Relaxed structures from a DFT study of one Ru atom on free-standing monolayer 1H-WS2 with two neighbouring S vacancies in the upper face

They can include metastable forms and reference structures, such as a clean host or a free molecule. Learned potentials proposed many of the starting structures, and made any amorphous part.

A slab (RuS52W27, net moment 4 μB), relaxed in r2SCAN+rVV10:
80
Lattice="14.2655 8.2362 0 -14.2655 8.2362 0 0 0 17" pbc="T T F"
S -1.492 1.86 5.84
Ru -0.339 1.055 7.384
S 0.723 15.149 7.796
S 2.312 1.379 7.924
S -2.347 4.059 7.947
S -10.324 6.886 7.94
S 10.38 9.596 7.95
S 2.349 12.353 7.944
S -2.344 15.104 7.947
S -5.53 4.103 7.988
S 0.816 4.095 7.972
S 3.97 4.101 8.037
S -3.952 6.848 8.007
S 2.392 6.846 8.024
S 5.561 6.848 8.038
S -7.135 6.866 8.004
S -0.783 6.863 7.996
S 8.739 6.854 8.018
S -8.738 9.618 8.023
S -5.548 9.605 8.033
S -2.372 9.609 8.019
S 0.796 9.598 8.007
S 3.973 9.596 8.01
S 7.165 9.593 8.006
S -7.126 12.348 8.043
S -0.778 12.349 7.969
S 5.559 12.343 7.98
S -3.949 12.351 8.024
W -2.17 2.169 9.413
W -12.013 7.744 9.435
W -0.759 16.021 9.447
W 0.697 2.24 9.485
W -7.127 5.024 9.549
W -3.932 4.989 9.543
W -0.779 4.99 9.518
W 10.376 7.789 9.537
W 8.779 10.512 9.544
W 3.933 13.285 9.501
W 0.79 13.367 9.461
W 3.91 2.258 9.576
W 2.377 5.005 9.584
W 5.55 5.018 9.605
W -8.753 7.776 9.552
W -5.544 7.759 9.577
W -2.367 7.765 9.569
W 0.8 7.767 9.572
W 3.97 7.774 9.588
W 7.162 7.775 9.583
W -7.142 10.511 9.596
W -3.95 10.523 9.589
W -0.773 10.536 9.567
W 2.375 10.538 9.552
W 5.566 10.523 9.559
W -5.523 13.269 9.593
W -2.327 13.291 9.552
S -2.3 3.963 11.037
S -10.44 6.869 11.045
S 10.492 9.62 11.048
S 0.741 4.033 11.1
S -5.52 4.098 11.107
S -7.16 6.847 11.119
S -3.942 6.816 11.124
S -0.788 6.815 11.113
S 2.374 6.847 11.144
S 8.784 6.886 11.13
S -12.089 9.489 11.067
S -8.766 9.584 11.137
S -5.542 9.589 11.147
S -2.353 9.606 11.137
S 0.807 9.615 11.128
S 3.968 9.633 11.127
S 7.183 9.62 11.121
S -3.911 12.373 11.138
S -0.715 12.444 11.089
S 2.333 12.444 11.061
S 5.522 12.373 11.093
S -2.231 15.175 11.092
S 3.939 4.076 11.154
S 5.564 6.866 11.153
S -7.118 12.346 11.16
